Relaxed structures: Al0.625Ga0.375As/Al0.25Ga0.75As on AlAs(001)

Each layer is strained to the substrate's lattice, and an alloy is one quasirandom cell.

A superlattice of the two layers (Al24As48Ga24), relaxed in r2SCAN:
96
Lattice="8.0115 0 0 0 8.0115 0 0 0 33.902" pbc="T T T"
Al 4.009 0 0.716
Al 8.009 0 0.711
Ga 4.008 4.005 0.711
Al 8.008 4.006 0.708
As 2.003 0 2.125
As 6.01 0 2.129
As 2 4.006 2.126
As 6.011 4.006 2.128
Al 2.003 2.004 3.539
Al 6.008 2.004 3.539
Al 2.003 6.008 3.539
Al 6.008 6.007 3.539
As -0.001 2.001 4.949
As 4.006 2.003 4.948
As -0.001 6.01 4.949
As 4.006 6.009 4.948
Al 0.003 0 6.365
Ga 4.006 0 6.366
Ga 0.001 4.006 6.364
Ga 4.005 4.006 6.364
As 2.002 0 7.78
As 6.011 0 7.776
As 2.003 4.006 7.78
As 6.008 4.006 7.777
Al 2.003 2.003 9.187
Ga 6.007 2.003 9.191
Al 2.003 6.008 9.187
Ga 6.007 6.008 9.191
As 0.003 2.002 10.604
As 4.003 2 10.604
As 0.003 6.009 10.604
As 4.003 6.011 10.604
Al 4.01 0 12.022
Al 8.009 0 12.017
Ga 4.008 4.006 12.015
Al 8.008 4.006 12.014
As 2.002 0 13.431
As 6.01 0 13.435
As 2 4.006 13.431
As 6.01 4.006 13.434
Al 2.003 2.004 14.845
Al 6.008 2.004 14.845
Al 2.003 6.007 14.845
Al 6.008 6.007 14.846
As -0.001 2.001 16.255
As 4.006 2.003 16.255
As -0.001 6.011 16.255
As 4.006 6.009 16.255
Al 0.002 0 17.67
Ga 4.007 0 17.672
Ga 0 4.006 17.669
Ga 4.006 4.006 17.671
As 2.001 0 19.085
As 6.011 0 19.083
As 2.003 4.006 19.086
As 6.008 4.006 19.084
Al 2.005 2.002 20.491
Ga 6.007 2.003 20.497
Al 2.004 6.01 20.491
Ga 6.007 6.009 20.496
As 0.002 2.003 21.903
As 4.004 2.004 21.905
As 0.001 6.009 21.902
As 4.005 6.008 21.903
Ga 4.009 4.007 23.316
Ga 8.009 4.007 23.316
Ga 4.009 8.01 23.316
Ga 8.009 8.01 23.316
As 2.003 0.003 24.728
As 6.009 0 24.729
As 2.004 4.004 24.727
As 6.008 4.006 24.729
Al 2.001 2.005 26.139
Ga 6.008 2.004 26.14
Ga 2.002 6.008 26.135
Ga 6.009 6.007 26.138
As 4.005 2.003 27.549
As 4.006 6.009 27.549
As 0.001 2.001 27.55
As -0.001 6.011 27.551
Al 0.001 0.001 28.963
Ga 4.008 0 28.962
Ga -0.001 4.006 28.959
Ga 4.007 4.006 28.961
As 2.003 0 30.376
As 2.003 4.006 30.375
As 6.009 4.007 30.374
As 6.01 8.01 30.375
Al 2.004 2.004 31.783
Ga 6.007 2.004 31.788
Al 2.003 6.008 31.783
Ga 6.007 6.007 31.789
As 0.003 2.002 33.201
As 4.003 2.001 33.201
As 0.003 6.009 33.201
As 4.002 6.011 33.201
